Relaxed point defects in As6In2Sr9Te3 (Pmmn)

Each is one defect in a periodic cell, named by the atoms that it adds and removes. Nearby atoms may have rearranged, and its site needn't be the most stable one. Unless it was free, the lattice is the bulk crystal's, which may come from another functional.

One Te vacancy (As36In12Sr54Te17, net moment 1 μB), relaxed in r2SCAN+rVV10:
119
Lattice="0 -13.7025 0 -14.0475 -27.405 0 0 -27.405 -20.0627" pbc="T T T"
Sr -3.512 -42.247 -19.142
Sr -3.512 -37.684 -19.142
Sr -3.512 -33.114 -19.139
As -5.683 -49.107 -18.46
As -5.683 -44.527 -18.46
As -5.689 -39.966 -18.459
As -1.335 -39.966 -18.459
As -1.341 -35.404 -18.46
As -1.341 -30.825 -18.46
Sr -13.274 -60.519 -18.399
Sr -13.248 -55.954 -18.418
Sr -13.248 -51.383 -18.418
Sr -7.823 -51.383 -18.418
Sr -7.798 -46.817 -18.399
Sr -7.823 -42.251 -18.418
As -10.536 -58.193 -17.974
As -10.536 -53.668 -18.006
As -10.536 -49.143 -17.974
In -3.512 -39.966 -16.846
In -3.512 -35.401 -16.841
In -3.512 -30.828 -16.841
In -10.536 -46.817 -16.569
In -10.536 -55.9 -16.509
In -10.536 -51.436 -16.509
As -3.512 -37.686 -15.307
As -3.512 -33.114 -15.311
As -3.512 -28.543 -15.307
Sr -6.318 -44.526 -15.143
Sr -6.309 -39.966 -15.141
Sr -6.318 -35.405 -15.143
Sr -0.706 -35.405 -15.143
Sr -0.706 -30.824 -15.143
Sr -0.714 -26.263 -15.141
As -12.679 -46.817 -14.966
As -8.392 -46.817 -14.966
As -12.665 -55.928 -14.896
As -12.665 -51.408 -14.896
As -8.407 -42.226 -14.896
As -8.407 -37.706 -14.896
Sr -10.536 -49.095 -14.372
Sr -10.536 -44.538 -14.372
Sr -10.536 -39.966 -14.204
Sr -3.512 -33.114 -12.157
Sr -3.512 -28.546 -12.153
Sr -3.512 -23.98 -12.153
Te -5.902 -39.966 -11.821
Te -5.87 -35.39 -11.83
Te -5.87 -30.838 -11.83
Te -1.154 -30.838 -11.83
Te -1.122 -26.263 -11.821
Te -1.154 -21.688 -11.83
Sr -12.914 -51.34 -11.662
Sr -12.862 -46.817 -11.66
Sr -12.914 -42.294 -11.662
Sr -8.158 -42.294 -11.662
Sr -8.158 -37.638 -11.662
Sr -8.209 -33.114 -11.66
Te -10.536 -49.136 -11.217
Te -10.536 -44.498 -11.217
Te -3.512 -28.549 -8.855
Te -3.512 -23.977 -8.855
Te -3.512 -19.412 -8.855
Sr -5.843 -35.398 -8.402
Sr -5.843 -30.83 -8.402
Sr -5.832 -26.263 -8.399
Sr -1.191 -26.263 -8.399
Sr -1.181 -21.696 -8.402
Sr -1.181 -17.128 -8.402
Te -12.87 -42.221 -8.28
Te -12.87 -37.71 -8.28
Te -8.201 -37.71 -8.28
Te -8.201 -28.518 -8.28
Te -12.898 -46.817 -8.241
Te -8.174 -33.114 -8.241
Sr -10.536 -44.54 -7.909
Sr -10.536 -35.391 -7.909
Sr -10.536 -39.966 -7.828
Sr -3.512 -23.979 -5.706
Sr -3.512 -19.412 -5.707
Sr -3.512 -14.844 -5.706
As -5.658 -30.829 -5.105
As -5.658 -26.263 -5.106
As -5.658 -21.697 -5.105
As -1.365 -21.697 -5.105
As -1.365 -17.126 -5.105
As -1.366 -12.561 -5.106
Sr -13.335 -42.249 -4.925
Sr -13.335 -37.682 -4.925
Sr -13.334 -33.114 -4.923
Sr -7.737 -33.114 -4.923
Sr -7.737 -28.546 -4.925
Sr -7.737 -23.98 -4.925
As -10.536 -35.394 -4.755
As -10.536 -30.835 -4.755
As -10.536 -39.966 -4.732
In -3.512 -21.698 -3.513
In -3.512 -17.125 -3.513
In -3.512 -12.561 -3.513
In -10.536 -37.662 -3.213
In -10.536 -33.114 -3.207
In -10.536 -28.567 -3.213
As -3.512 -19.412 -2.057
As -3.512 -14.842 -2.055
As -3.512 -10.279 -2.055
Sr -6.239 -26.263 -1.653
Sr -6.239 -21.694 -1.653
Sr -6.239 -17.129 -1.653
Sr -0.784 -17.129 -1.653
Sr -0.784 -12.561 -1.653
Sr -0.784 -7.992 -1.653
As -12.704 -37.68 -1.596
As -12.702 -33.114 -1.583
As -12.704 -28.549 -1.596
As -8.367 -28.549 -1.596
As -8.367 -23.978 -1.596
As -8.37 -19.412 -1.583
Sr -10.536 -35.394 -0.894
Sr -10.536 -30.835 -0.894
Sr -10.536 -26.263 -0.931
